Relaxed point defects in Mg3Sn3Ga8Al2P16 (P-42c)

Each is one defect in a periodic cell, named by the atoms that it adds and removes. Nearby atoms may have rearranged, and its site needn't be the most stable one. Unless it was free, the lattice is the bulk crystal's, which may come from another functional.

P in place of one Ga atom (Al4Ga15Mg6P33Sn6, charge +1, atomic moments summing to 0.5 μB), loosely relaxed in r2SCAN:
64
Lattice="0 0 11.1916 11.2084 0 0 0 11.2084 0" pbc="T T T"
Ga 8.416 2.809 0
Sn 5.584 5.539 0.028
Ga 2.73 8.388 0.027
Ga 8.394 8.41 0.001
Al 0.004 5.603 0.063
P 4.235 1.377 1.246
P 1.465 4.166 1.327
P 6.981 9.819 1.278
P 9.836 1.54 1.406
P 7.146 4.209 1.44
P 9.821 7.002 1.389
P 1.37 9.691 1.431
P 3.967 6.873 1.534
Sn 2.811 0.018 2.787
Sn 8.414 0.007 2.803
Mg 5.592 2.794 2.784
Ga 0.011 2.888 2.784
P 2.645 5.58 2.833
Ga 8.506 5.608 2.791
Ga 0.006 8.332 2.79
Mg 5.581 8.395 2.824
P 4.023 4.309 4.107
P 7.165 7.007 4.15
P 1.373 1.531 4.163
P 9.824 4.21 4.187
P 1.473 7.052 4.227
P 9.844 9.675 4.185
P 6.982 1.391 4.337
P 4.235 9.86 4.322
Al 0.014 5.597 5.514
Mg 11.201 0.011 5.602
Ga 2.757 2.815 5.575
Ga 8.403 2.806 5.596
Sn 5.622 5.664 5.57
Ga 8.429 8.401 5.589
Ga 2.856 8.481 5.639
Al 5.615 0.008 5.684
P 1.389 4.234 6.859
P 9.85 6.987 6.861
P 4.208 1.43 6.979
P 9.665 1.388 7.012
P 6.974 4.089 6.985
P 4.228 7.141 7.02
P 7.01 9.794 6.993
P 1.538 9.859 7.01
Ga 2.882 0 8.393
Ga 5.623 2.731 8.382
Sn 0.004 2.797 8.38
Mg 2.804 5.609 8.392
Mg 8.391 5.609 8.409
Sn 0.011 8.432 8.383
Ga 5.611 8.481 8.407
Ga 8.326 11.206 8.39
P 1.511 1.348 9.755
P 7.011 1.402 9.792
P 4.218 4.062 9.751
P 6.946 7.124 9.824
P 4.201 9.781 9.817
P 9.662 9.815 9.77
P 9.838 4.214 9.921
P 1.37 6.982 9.915
Ga 2.832 2.733 11.115
Al 5.616 11.198 11.111
Mg 11.185 11.196 11.187

Mg in place of one P atom (Al4Ga16Mg7P31Sn6, charge +1), loosely relaxed in r2SCAN:
64
Lattice="0 0 11.1916 11.2084 0 0 0 11.2084 0" pbc="T T T"
Ga 8.408 2.821 0.021
Ga 2.713 8.42 0.01
Ga 8.325 8.43 0.009
Al 11.2 5.635 0.051
P 4.205 1.426 1.241
P 6.985 9.87 1.308
P 9.844 1.53 1.396
P 1.391 4.203 1.38
P 7.106 4.237 1.404
P 4.01 7.001 1.373
P 9.774 7.026 1.375
P 1.334 9.704 1.417
Mg 5.561 8.414 2.725
Sn 8.491 0.001 2.841
Sn 2.753 0.066 2.75
Mg 5.612 2.796 2.797
Ga 11.205 2.853 2.807
Ga 2.708 5.609 2.766
Ga 8.475 5.6 2.773
Ga 11.169 8.341 2.789
P 4.061 4.245 4.141
P 7.09 7.01 4.102
P 9.803 4.197 4.173
P 1.368 7.015 4.188
P 4.262 9.929 4.234
P 7.03 1.391 4.313
P 1.323 1.458 4.26
P 9.918 9.683 4.281
Ga 2.943 8.398 5.318
Ga 2.761 2.851 5.536
Sn 5.654 5.56 5.543
Al 11.151 5.612 5.53
Ga 8.389 8.366 5.539
Ga 8.471 2.747 5.594
Al 5.635 0.047 5.653
Mg 0.33 10.921 5.957
P 1.351 4.24 6.833
P 9.666 6.885 6.844
P 4.259 1.526 6.911
P 7.002 9.826 6.947
P 9.755 1.297 7.018
P 7.03 4.059 7.003
P 4.193 7.167 6.965
Mg 2.466 8.775 8.093
Ga 2.873 0.218 8.219
Sn 10.931 8.592 8.156
Ga 8.286 0.028 8.403
Ga 5.615 2.783 8.385
Sn 11.182 2.833 8.384
Mg 2.726 5.593 8.392
Ga 5.63 8.538 8.37
Mg 8.337 5.595 8.46
P 1.508 1.393 9.735
P 4.196 4.108 9.739
P 6.984 1.45 9.789
P 1.261 7.117 9.806
P 6.924 7.161 9.778
P 9.544 9.834 9.803
P 4.159 9.877 9.754
P 9.813 4.234 9.932
Al 5.619 0.054 11.136
Ga 2.803 2.818 11.148
Mg 11.164 11.186 11.128
Sn 5.566 5.615 11.179

Mg in place of one P atom (Al4Ga16Mg7P31Sn6, charge +3), relaxed in r2SCAN:
64
Lattice="0 0 11.1916 11.2084 0 0 0 11.2084 0" pbc="T T T"
Ga 2.812 2.828 0.043
Ga 8.41 2.835 0.016
Sn 5.601 5.613 0.008
Mg 11.141 11.174 0.018
Al 11.19 5.609 0.052
Ga 2.718 8.375 0.087
P 4.213 1.381 1.271
P 7 9.831 1.283
P 9.82 1.548 1.412
P 1.38 4.201 1.392
P 7.118 4.228 1.421
P 4.053 6.988 1.417
P 9.792 7.012 1.368
P 1.341 9.686 1.435
Sn 2.755 0.027 2.774
Sn 8.442 0.007 2.811
Mg 5.619 2.777 2.796
Ga 11.179 2.877 2.809
Ga 2.73 5.562 2.751
Ga 8.479 5.604 2.773
Ga 11.176 8.321 2.773
Mg 5.566 8.446 2.787
P 1.347 6.932 4.145
P 7.109 7.007 4.129
P 1.349 1.503 4.211
P 4.059 4.2 4.151
P 9.776 4.199 4.198
P 9.844 9.645 4.198
P 6.985 1.354 4.332
P 4.158 9.884 4.364
Ga 3.009 8.12 5.236
Sn 5.68 5.506 5.506
Al 11.157 5.583 5.536
Ga 2.75 2.839 5.561
Ga 8.412 2.755 5.586
Ga 8.405 8.356 5.555
Mg 11.19 11.16 5.634
Al 5.628 11.203 5.695
P 1.357 4.222 6.845
P 4.227 1.475 6.945
P 9.805 6.994 6.856
P 9.685 1.349 7.039
P 7.02 4.059 7.019
P 4.224 7.077 6.993
P 7.034 9.807 6.955
Mg 2.676 8.607 8.24
Sn 11.125 8.649 8.176
Ga 8.292 0.019 8.408
Ga 5.622 2.785 8.415
Sn 11.186 2.828 8.382
Mg 2.738 5.512 8.432
Mg 8.408 5.623 8.405
Ga 5.713 8.489 8.351
Ga 3.144 0.428 8.675
P 1.465 1.42 9.849
P 7.002 1.437 9.793
P 4.211 4.08 9.8
P 1.302 7.095 9.834
P 6.972 7.134 9.774
P 4.216 9.821 9.803
P 9.62 9.851 9.76
P 9.818 4.229 9.915
Al 5.674 0.066 11.175
Ga 8.387 8.413 11.169

Mg in place of one P atom (Al4Ga16Mg7P31Sn6, charge +5), relaxed in r2SCAN:
64
Lattice="0 0 11.1916 11.2084 0 0 0 11.2084 0" pbc="T T T"
Al 11.193 5.571 0.055
Mg 0.052 11.125 0.051
P 4.227 1.377 1.268
P 1.393 4.135 1.315
P 9.699 6.93 1.321
P 4.148 6.99 1.343
P 6.986 9.831 1.262
P 9.89 1.545 1.351
P 7.114 4.179 1.419
P 1.479 9.558 1.516
Ga 3.029 5.296 2.427
Ga 10.838 8.572 2.387
Sn 8.356 0.136 2.681
Sn 2.81 0.051 2.821
Mg 5.555 2.815 2.825
Ga 0.02 2.864 2.771
Ga 8.416 5.573 2.791
Mg 5.634 8.384 2.78
P 9.737 4.122 4.131
P 1.378 1.552 4.162
P 4.009 4.277 4.227
P 7.121 6.97 4.155
P 9.764 9.706 4.152
P 6.984 1.39 4.315
P 4.313 9.879 4.29
Mg 0.304 8.379 5.347
Mg 11.149 0.165 5.58
Ga 2.786 2.77 5.581
Ga 8.355 2.756 5.608
Sn 5.623 5.622 5.589
Ga 8.286 8.402 5.555
Al 5.673 0.024 5.684
Al 10.852 5.114 5.848
Ga 3.322 8.785 6.004
P 9.93 7.052 6.778
P 1.395 4.139 6.919
P 4.247 1.438 6.954
P 9.632 1.39 7.05
P 6.988 4.077 6.981
P 7.014 9.796 7.013
P 1.493 9.853 7
P 4.28 7.079 7.129
Ga 8.318 0 8.416
Ga 2.992 0.097 8.411
Ga 5.641 2.732 8.395
Mg 2.766 5.568 8.433
Mg 8.405 5.565 8.376
Sn 11.193 2.721 8.465
Sn 0.026 8.414 8.548
Ga 5.656 8.494 8.457
P 4.234 4.054 9.739
P 7.032 7.121 9.731
P 1.543 1.301 9.791
P 7.009 1.399 9.797
P 4.208 9.81 9.789
P 9.665 9.838 9.808
P 9.826 4.214 9.904
P 1.385 6.947 9.96
Al 5.609 0.012 11.116
Ga 2.854 2.741 11.125
Sn 5.667 5.557 11.121
Ga 2.828 8.359 11.137
Ga 8.34 8.42 11.144
Ga 8.405 2.808 11.175

Mg in place of one P atom (Al4Ga16Mg7P31Sn6, charge -1), loosely relaxed in r2SCAN:
64
Lattice="0 0 11.1916 11.2084 0 0 0 11.2084 0" pbc="T T T"
Ga 8.422 2.806 0.043
Sn 5.595 5.609 0
Ga 2.755 8.41 0.004
Ga 8.324 8.42 0.029
Al 0.017 5.623 0.057
P 4.227 1.42 1.245
P 6.969 9.849 1.322
P 9.848 1.51 1.434
P 1.4 4.18 1.4
P 7.12 4.22 1.432
P 4.035 6.974 1.388
P 9.781 7.011 1.373
P 1.37 9.693 1.425
Sn 2.819 0.031 2.786
Ga 0.032 2.815 2.848
Mg 5.633 2.762 2.828
Ga 2.717 5.573 2.763
Ga 8.503 5.581 2.797
Ga 11.186 8.312 2.79
Mg 5.562 8.392 2.774
Sn 8.494 11.17 2.87
P 1.367 6.928 4.105
P 7.127 6.99 4.122
P 4.095 4.23 4.156
P 9.812 4.155 4.202
P 1.362 1.414 4.296
P 9.971 9.682 4.31
P 4.249 9.843 4.271
P 7.028 1.342 4.356
Ga 2.551 8.574 5.413
Al 11.182 5.6 5.508
Ga 8.491 2.69 5.634
Ga 2.809 2.826 5.562
Sn 5.651 5.589 5.59
Ga 8.421 8.369 5.553
Al 5.58 0.001 5.676
Mg 0.591 10.763 6.087
P 1.373 4.233 6.844
P 9.729 6.902 6.856
P 4.194 7.193 6.923
P 9.834 1.238 7.015
P 4.264 1.512 6.979
P 7.063 4.051 7.01
P 7.013 9.812 6.97
Mg 2.478 8.889 7.986
Ga 2.61 0.266 8.127
Sn 10.994 8.592 8.224
Ga 8.325 0.015 8.409
Ga 5.639 2.78 8.392
Sn 11.193 2.831 8.408
Mg 2.788 5.624 8.363
Mg 8.367 5.604 8.441
Ga 5.612 8.499 8.371
P 4.142 9.857 9.741
P 7.004 1.432 9.802
P 1.519 1.478 9.822
P 4.219 4.115 9.756
P 1.301 7.088 9.823
P 6.946 7.15 9.78
P 9.56 9.824 9.849
P 9.806 4.238 9.946
Al 5.6 0.021 11.113
Ga 2.817 2.849 11.183
Mg 11.2 11.195 11.153

Mg in place of one P atom (Al4Ga16Mg7P31Sn6, charge -3), relaxed in r2SCAN:
64
Lattice="0 0 11.1916 11.2084 0 0 0 11.2084 0" pbc="T T T"
Ga 2.787 2.81 0.006
Ga 8.424 2.807 0.009
Al 0.076 5.67 0.032
P 4.19 1.387 1.29
P 6.934 9.816 1.299
P 9.829 1.499 1.406
P 1.374 4.177 1.388
P 7.116 4.202 1.426
P 9.783 6.996 1.364
P 1.376 9.621 1.426
P 4.084 6.94 1.467
Ga 0.005 2.841 2.799
Mg 5.596 2.776 2.829
Ga 2.708 5.534 2.783
Ga 8.483 5.6 2.786
Ga 11.193 8.266 2.796
Mg 5.573 8.4 2.838
Sn 2.776 11.171 2.794
Sn 8.379 11.194 2.783
P 9.733 9.599 4.128
P 9.773 4.15 4.189
P 4.052 4.173 4.212
P 1.355 6.867 4.156
P 7.096 6.953 4.167
P 1.293 1.402 4.298
P 6.984 1.365 4.367
P 4.184 9.794 4.395
Al 11.1 5.586 5.538
Ga 2.772 2.789 5.649
Ga 8.375 2.806 5.647
Sn 5.604 5.574 5.629
Ga 8.432 8.266 5.634
Mg 10.92 11.062 5.718
Al 5.621 11.195 5.718
Ga 2.513 8.21 5.796
Mg 2.468 10.84 6.005
P 1.349 4.215 6.877
P 9.977 7.087 6.896
P 4.22 7.065 7.041
P 7.005 9.768 7.007
P 4.201 1.384 7.091
P 9.581 1.406 7.098
P 7.04 4.125 7.071
Sn 0.651 9.132 7.663
Sn -0.001 2.774 8.431
Ga 5.64 2.756 8.408
Mg 8.546 5.72 8.371
Ga 5.582 8.465 8.413
Mg 2.695 5.653 8.488
Ga 8.328 11.131 8.521
Ga 2.686 11 8.556
P 9.751 9.713 9.658
P 6.973 1.404 9.832
P 4.198 4.078 9.771
P 1.251 7.115 9.839
P 7.005 7.136 9.775
P 1.502 1.375 9.873
P 9.847 4.233 9.95
P 4.213 9.745 9.899
Ga 8.433 8.505 11.129
Sn 5.607 5.609 11.176
Ga 2.74 8.248 11.187
Mg 11.12 11.091 11.159
Al 5.576 11.196 11.151

Mg in place of one P atom (Al4Ga16Mg7P31Sn6, charge +2, atomic moments summing to 0.4 μB), relaxed in r2SCAN:
64
Lattice="0 0 11.1916 11.2084 0 0 0 11.2084 0" pbc="T T T"
Ga 2.812 2.822 0.008
Ga 8.413 2.82 0.022
Sn 5.588 5.602 0.002
Ga 8.351 8.411 0.008
Al 11.206 5.617 0.05
Ga 2.723 8.396 0.061
P 4.213 1.4 1.26
P 6.992 9.843 1.309
P 9.836 1.538 1.415
P 1.397 4.204 1.399
P 7.119 4.226 1.417
P 4.039 6.985 1.398
P 9.791 7.01 1.373
P 1.343 9.689 1.437
Sn 2.771 0.035 2.77
Sn 8.468 -0.001 2.83
Mg 5.622 2.78 2.802
Ga 11.196 2.866 2.816
Ga 2.731 5.589 2.778
Ga 8.482 5.597 2.78
Ga 11.178 8.32 2.788
Mg 5.569 8.412 2.766
P 7.107 6.997 4.127
P 1.342 1.471 4.234
P 4.067 4.209 4.156
P 9.796 4.198 4.195
P 1.366 6.973 4.177
P 9.88 9.658 4.237
P 7.01 1.365 4.33
P 4.228 9.891 4.297
Ga 2.953 8.283 5.323
Sn 5.672 5.524 5.536
Al 11.165 5.597 5.539
Ga 8.448 2.743 5.592
Ga 2.758 2.832 5.553
Ga 8.403 8.355 5.551
Al 5.634 0.006 5.676
Mg 0.133 11.036 5.772
P 1.362 4.223 6.845
P 4.247 1.486 6.934
P 9.75 6.944 6.859
P 9.723 1.315 7.031
P 7.035 4.046 7.016
P 4.224 7.107 6.982
P 7.023 9.805 6.957
Sn 11.024 8.631 8.19
Mg 2.598 8.713 8.152
Ga 8.289 0.016 8.408
Ga 5.622 2.776 8.404
Sn 11.193 2.819 8.385
Mg 2.742 5.557 8.412
Mg 8.385 5.599 8.433
Ga 5.682 8.493 8.363
Ga 3.053 0.318 8.516
P 1.485 1.395 9.812
P 6.996 1.436 9.794
P 4.205 4.088 9.77
P 1.295 7.115 9.82
P 6.957 7.133 9.782
P 4.214 9.83 9.801
P 9.57 9.842 9.803
P 9.825 4.221 9.927
Al 5.657 0.056 11.168
Mg 11.149 11.17 11.189

Mg in place of one P atom (Al4Ga16Mg7P31Sn6, charge +4, atomic moments summing to 0.3 μB), relaxed in r2SCAN:
64
Lattice="0 0 11.1916 11.2084 0 0 0 11.2084 0" pbc="T T T"
Mg 0.017 11.161 0.027
Al 11.191 5.575 0.056
P 4.224 1.381 1.266
P 1.385 4.142 1.332
P 9.727 6.943 1.338
P 6.984 9.837 1.266
P 9.864 1.547 1.369
P 7.115 4.194 1.42
P 4.128 6.995 1.364
P 1.451 9.626 1.441
Ga 2.989 5.326 2.477
Ga 10.974 8.478 2.484
Sn 8.367 0.105 2.717
Sn 2.806 0.034 2.804
Mg 5.562 2.815 2.812
Ga 0.01 2.857 2.781
Ga 8.43 5.584 2.789
Mg 5.631 8.39 2.786
P 9.731 4.124 4.14
P 9.795 9.699 4.142
P 1.376 1.536 4.166
P 4.024 4.263 4.227
P 7.132 6.978 4.161
P 6.972 1.392 4.321
P 4.298 9.875 4.293
Mg 0.412 8.242 5.267
Ga 8.331 8.413 5.549
Mg 11.157 0.115 5.586
Ga 2.783 2.768 5.582
Ga 8.348 2.76 5.614
Sn 5.631 5.619 5.593
Al 5.651 0.023 5.684
Al 10.905 5.193 5.783
Ga 3.238 8.706 5.931
P 9.913 7.051 6.806
P 1.394 4.156 6.904
P 4.23 1.429 6.968
P 9.637 1.384 7.034
P 6.984 4.077 7
P 7.018 9.799 6.996
P 1.504 9.855 7.013
P 4.28 7.08 7.121
Ga 8.316 0.002 8.406
Ga 2.957 0.081 8.416
Ga 5.625 2.73 8.4
Sn 11.183 2.743 8.443
Mg 2.767 5.575 8.429
Mg 8.407 5.586 8.379
Ga 5.66 8.499 8.444
Sn 0.027 8.422 8.528
P 1.524 1.331 9.782
P 7.007 1.4 9.796
P 4.227 4.062 9.75
P 7.023 7.127 9.751
P 4.21 9.809 9.783
P 9.656 9.834 9.799
P 9.819 4.217 9.906
P 1.386 6.958 9.962
Al 5.605 0.013 11.114
Ga 2.844 2.748 11.132
Sn 5.65 5.568 11.138
Ga 8.4 2.812 11.181
Ga 2.825 8.379 11.152
Ga 8.354 8.42 11.168

Mg in place of one P atom (Al4Ga16Mg7P31Sn6, charge -2, atomic moments summing to 0.4 μB), loosely relaxed in r2SCAN:
64
Lattice="0 0 11.1916 11.2084 0 0 0 11.2084 0" pbc="T T T"
Ga 2.797 2.815 0.007
Ga 8.422 2.809 0.024
Al 0.034 5.658 0.029
Ga 2.762 8.305 -0.001
P 4.207 1.404 1.282
P 6.94 9.823 1.295
P 9.819 1.496 1.429
P 1.39 4.188 1.386
P 7.111 4.204 1.428
P 4.07 6.945 1.449
P 9.77 6.993 1.365
P 1.372 9.63 1.43
Ga 0.007 2.839 2.801
Mg 5.61 2.773 2.832
Ga 2.717 5.541 2.786
Ga 8.483 5.584 2.789
Ga 11.191 8.262 2.785
Mg 5.589 8.383 2.824
Sn 2.808 11.172 2.766
Sn 8.389 11.18 2.808
P 1.345 6.869 4.135
P 9.781 4.14 4.192
P 4.065 4.176 4.197
P 7.109 6.943 4.172
P 9.767 9.593 4.157
P 1.335 1.389 4.297
P 6.998 1.367 4.365
P 4.216 9.804 4.363
Al 11.13 5.563 5.522
Ga 2.802 2.801 5.644
Ga 8.394 2.792 5.64
Sn 5.586 5.587 5.625
Ga 8.415 8.283 5.63
Ga 2.454 8.267 5.745
Mg 10.974 11.047 5.735
Al 5.647 11.2 5.711
Mg 2.56 10.853 5.99
P 1.358 4.204 6.875
P 9.928 7.025 6.879
P 7.038 4.122 7.047
P 4.184 7.106 7.006
P 7.006 9.768 7.016
P 4.237 1.412 7.081
P 9.621 1.388 7.097
Sn 0.449 8.9 7.9
Sn 0.002 2.788 8.439
Ga 5.667 2.767 8.413
Mg 2.743 5.63 8.448
Mg 8.489 5.7 8.388
Ga 5.546 8.476 8.399
Ga 2.653 11.083 8.509
Ga 8.319 11.151 8.501
P 9.708 9.745 9.715
P 6.985 1.404 9.844
P 4.214 4.074 9.776
P 1.303 7.091 9.84
P 6.965 7.145 9.766
P 1.495 1.398 9.881
P 9.823 4.232 9.94
P 4.176 9.783 9.856
Ga 8.394 8.469 11.148
Al 5.568 11.201 11.141
Sn 5.607 5.608 11.182
Mg 11.131 11.122 11.185

Ga in place of one P atom (Al4Ga17Mg6P31Sn6, charge -2), relaxed in r2SCAN:
64
Lattice="0 0 11.1916 11.2084 0 0 0 11.2084 0" pbc="T T T"
Mg 11.189 0.002 0.026
Ga 8.42 2.822 0.004
Ga 2.801 8.391 0.028
Al 0.004 5.597 0.078
P 4.24 1.389 1.26
P 6.971 9.817 1.27
P 9.805 1.536 1.427
P 1.423 4.179 1.37
P 7.125 4.234 1.396
P 4.076 6.939 1.401
P 9.786 7.018 1.353
P 1.38 9.701 1.391
Sn 8.374 0.009 2.812
Mg 5.615 2.804 2.795
Ga 0.003 2.895 2.792
Ga 2.683 5.613 2.824
Ga 8.494 5.612 2.781
Ga 0.009 8.291 2.808
Mg 5.556 8.392 2.807
Sn 2.813 11.199 2.793
P 9.804 9.697 4.143
P 1.382 1.528 4.174
P 4.105 4.197 4.17
P 9.782 4.191 4.205
Ga 1.4 7.014 4.234
P 7.137 6.992 4.164
P 6.969 1.396 4.344
P 4.248 9.867 4.353
Al 11.177 5.605 5.528
Ga 2.797 2.832 5.584
Ga 8.399 2.794 5.587
Sn 5.6 5.613 5.592
Ga 2.798 8.399 5.587
Ga 8.422 8.41 5.575
Mg 0.005 11.177 5.59
Al 5.593 0.031 5.676
P 1.359 4.217 6.863
P 9.792 7.002 6.898
P 4.189 1.415 7.014
P 9.686 1.377 7.007
P 6.99 4.07 7.013
P 4.263 7.16 7.036
P 7.008 9.827 6.976
P 1.571 9.863 7.037
Ga 8.333 0.007 8.384
Ga 5.605 2.731 8.394
Sn 0.047 2.768 8.394
Mg 2.793 5.62 8.364
Mg 8.421 5.582 8.396
Sn 0.011 8.435 8.377
Ga 5.645 8.481 8.386
Ga 2.883 11.207 8.431
P 7.03 7.14 9.736
P 1.535 1.349 9.818
P 7.008 1.402 9.801
P 4.218 4.079 9.757
P 4.226 9.785 9.795
P 9.675 9.843 9.778
P 9.852 4.2 9.909
P 1.373 6.994 9.921
Sn 5.617 5.637 11.15
Al 5.603 11.199 11.116
Ga 2.81 2.791 11.181
Ga 8.398 8.408 11.17

Sn in place of one Ga atom (Al4Ga15Mg6P32Sn7, charge -1), loosely relaxed in r2SCAN:
64
Lattice="0 0 11.1916 11.2084 0 0 0 11.2084 0" pbc="T T T"
Ga 2.81 2.756 0.03
Al 0.019 5.616 0.045
Ga 8.335 8.405 0.042
P 4.231 1.348 1.302
P 1.41 4.177 1.341
P 9.767 6.994 1.325
P 6.929 9.817 1.319
P 9.823 1.551 1.4
P 7.125 4.228 1.41
P 4.092 6.99 1.383
P 1.396 9.69 1.375
Ga 11.159 8.319 2.65
Ga 2.724 5.571 2.685
Sn 8.4 0.007 2.773
Mg 5.608 2.792 2.807
Ga 0.005 2.894 2.779
Ga 8.498 5.602 2.776
Sn 2.813 11.15 2.845
Mg 5.526 8.408 2.885
P 1.237 6.86 3.897
P 7.175 7.007 4.149
P 9.863 9.684 4.119
P 1.395 1.545 4.155
P 9.763 4.157 4.194
P 4.097 4.273 4.157
P 6.946 1.318 4.332
P 4.085 9.707 4.475
Al 11.197 5.595 5.447
Mg 11.167 0.06 5.553
Ga 8.36 2.736 5.599
Ga 2.813 2.836 5.552
Sn 5.699 5.599 5.589
Ga 8.464 8.409 5.561
Al 5.547 11.144 5.684
Sn 2.44 8.072 5.961
P 1.405 4.256 6.813
P 9.897 7.033 6.839
P 4.213 1.436 6.979
P 9.672 1.388 7.019
P 7.025 4.045 7.009
P 7.055 9.82 6.97
P 4.496 7.025 7.183
P 1.392 10.12 7.186
Mg 8.448 5.624 8.342
Ga 8.332 0.021 8.405
Ga 2.92 0.09 8.449
Ga 5.609 2.741 8.397
Sn 0.044 2.809 8.35
Mg 2.82 5.612 8.381
Ga 5.744 8.512 8.436
Sn 11.173 8.503 8.444
P 1.537 1.412 9.798
P 7.007 1.418 9.805
P 4.207 4.051 9.792
P 7.051 7.129 9.776
P 4.246 9.817 9.775
P 9.855 4.226 9.884
P 1.386 7.018 9.892
P 9.605 9.852 9.85
Al 5.612 0.007 11.133
Mg 11.203 0.021 11.186
Ga 8.422 2.842 11.181
Sn 5.62 5.61 11.152
Ga 2.815 8.407 11.17

Sn in place of one Al atom (Al3Ga16Mg6P32Sn7, charge -1), relaxed in r2SCAN:
64
Lattice="0 0 11.1916 11.2084 0 0 0 11.2084 0" pbc="T T T"
Sn 5.578 5.582 0.007
Ga 2.795 8.394 0.021
Al 0.006 5.618 0.057
Mg 0.043 11.16 0.056
P 4.238 1.383 1.257
P 9.839 1.512 1.341
P 6.956 9.822 1.263
P 1.419 4.208 1.365
P 7.147 4.234 1.4
P 4.037 6.964 1.437
P 9.808 7.023 1.372
P 1.388 9.625 1.476
Sn 8.419 0.007 2.737
Ga 0.004 2.855 2.708
Ga 8.473 5.634 2.741
Mg 5.638 2.79 2.779
Ga 2.673 5.597 2.848
Mg 5.583 8.383 2.799
Sn 2.818 11.201 2.794
Ga 11.197 8.27 2.858
P 9.681 4.072 3.995
P 4.116 4.226 4.143
P 9.831 9.716 4.145
P 1.401 1.551 4.151
P 7.173 7.021 4.173
P 6.95 1.304 4.303
P 1.297 6.901 4.312
P 4.185 9.78 4.333
Ga 8.355 2.754 5.539
Mg 0.006 0.026 5.581
Ga 2.931 2.736 5.553
Sn 5.624 5.626 5.574
Ga 2.751 8.365 5.612
Ga 8.369 8.544 5.577
Al 5.581 11.145 5.668
Sn 10.914 5.29 5.911
P 4.272 1.36 6.977
P 9.687 1.417 6.994
P 1.72 4.061 6.985
P 7.011 4.089 6.977
P 4.245 7.151 7.003
P 9.698 7.317 6.989
P 1.56 9.877 7.001
P 6.985 9.852 7.009
Mg 8.455 5.627 8.346
Ga 2.932 0 8.39
Ga 8.327 0.057 8.392
Sn 0.085 2.78 8.381
Ga 5.614 2.751 8.355
Mg 2.846 5.683 8.447
Ga 5.63 8.483 8.397
Sn 11.181 8.597 8.442
P 4.216 4.079 9.74
P 1.556 1.314 9.807
P 7.004 1.452 9.792
P 6.985 7.104 9.768
P 4.221 9.791 9.803
P 9.878 4.235 9.874
P 1.339 7.052 9.901
P 9.633 9.928 9.856
Al 5.613 0.013 11.099
Ga 2.828 2.788 11.158
Ga 8.447 2.854 11.167
Ga 8.37 8.417 11.17

Al in place of one Mg atom (Al9Ga32Mg11P64Sn12, charge +1), relaxed in r2SCAN:
128
Lattice="0 11.2084 -11.1916 11.2084 0 -11.1916 -11.2084 0 -11.1916" pbc="T T T"
P -1.379 9.67 -29.387
Ga 2.814 8.416 -27.964
P -1.366 6.99 -26.713
P -4.202 9.805 -26.585
P 1.535 9.831 -26.561
Sn 0.002 8.415 -25.175
Ga -5.599 8.477 -25.188
Ga 5.607 8.488 -25.176
Ga -8.332 11.173 -25.169
Ga 2.886 11.206 -25.178
P -4.221 7.134 -23.801
P -6.998 9.794 -23.774
P -1.539 9.829 -23.801
P 4.201 9.797 -23.776
P 1.384 6.987 -23.652
P -1.383 4.232 -23.647
Al -5.591 11.205 -22.466
Ga -2.791 2.81 -22.398
Sn -5.603 5.604 -22.382
Sn 5.606 5.604 -22.375
Ga -2.813 8.418 -22.391
Ga 2.79 8.396 -22.371
Ga 8.401 8.422 -22.364
Al 0.003 5.616 -22.309
P -4.218 9.835 -21.116
P 6.977 9.836 -21.121
P -1.324 1.468 -21.024
P -4.062 4.207 -20.957
P 1.407 4.21 -20.993
P -7.148 6.999 -20.958
P -1.405 7.005 -20.99
P 4.069 6.986 -20.965
P -9.882 9.739 -21.021
P 1.373 9.677 -20.967
Sn 2.801 0.028 -19.583
Ga 0.031 2.876 -19.597
Ga -2.719 5.603 -19.589
Ga 2.729 5.608 -19.58
Ga 0.002 8.321 -19.587
Mg -5.596 8.409 -19.591
Mg 5.595 8.406 -19.586
Sn 2.792 11.206 -19.585
Sn 8.409 11.179 -19.583
P 1.378 1.536 -18.198
P -7.138 4.228 -18.202
P -1.408 4.18 -18.201
P 4.078 4.223 -18.206
P -9.8 7.028 -18.201
P -4.07 6.98 -18.206
P 1.408 7.009 -18.182
P 7.13 6.985 -18.209
P -1.378 9.668 -18.207
P -4.213 1.383 -18.065
P -6.994 9.825 -18.064
P 4.221 9.833 -18.053
Al 0 5.601 -16.875
Mg 0 0 -16.782
Ga -2.812 2.791 -16.772
Ga 2.797 2.822 -16.791
Ga 8.385 2.799 -16.783
Sn -5.603 5.604 -16.781
Sn 5.605 5.604 -16.781
Ga -2.79 8.396 -16.798
Ga 2.824 8.407 -16.782
Ga 8.41 8.384 -16.789
Al -5.608 -0.001 -16.707
Al 5.608 0 -16.707
P -9.835 4.21 -15.511
P 1.365 4.217 -15.523
P -1.374 6.998 -15.51
P -7.026 1.402 -15.372
P -1.535 1.375 -15.368
P 4.201 1.402 -15.393
P -4.228 4.065 -15.365
P 6.985 4.072 -15.364
P -6.98 7.14 -15.365
P 4.222 7.131 -15.363
P -4.182 9.805 -15.373
P 1.533 9.831 -15.383
Ga -2.887 0 -13.986
Ga 8.331 0.034 -13.978
Ga -5.606 2.719 -13.983
Ga 5.598 2.728 -13.995
Sn 0 2.79 -13.984
Sn 11.177 2.799 -13.987
Mg -8.408 5.61 -13.996
Mg -2.8 5.598 -13.997
Mg 2.801 5.593 -14.001
Mg 8.406 5.612 -14.002
Sn 0.033 8.407 -13.987
P -9.739 1.322 -12.556
P -4.199 1.41 -12.584
P 1.539 1.376 -12.61
P 6.999 1.413 -12.582
P -7.001 4.064 -12.61
P 4.222 4.074 -12.606
P -4.205 7.145 -12.613
P -1.47 9.884 -12.557
P -1.383 4.219 -12.461
P 1.384 6.975 -12.455
Al 5.591 0.003 -11.274
Mg 0 -0.001 -11.2
Ga -8.401 2.786 -11.174
Ga -2.789 2.811 -11.179
Ga 2.811 2.788 -11.201
Ga 2.791 8.397 -11.207
Al 0.001 11.206 -11.194
Al -0.002 5.59 -11.118
P -6.977 1.373 -9.93
P 4.217 1.374 -9.924
P -1.374 1.53 -9.776
P -4.07 4.22 -9.773
P 1.406 4.201 -9.798
P -1.407 6.996 -9.802
Sn -2.792 0 -8.393
Mg -5.596 2.802 -8.393
Mg 5.595 2.799 -8.397
Ga -0.002 2.885 -8.397
Ga -2.731 5.598 -8.389
Ga 2.719 5.604 -8.396
Ga -0.031 8.33 -8.405
P 1.378 1.539 -7.018
P -1.408 4.2 -6.991
P -4.221 1.374 -6.862
Al -0.001 5.609 -5.684
Mg 0 0.001 -5.616
Ga 2.789 2.81 -5.607
P -1.532 1.377 -4.19
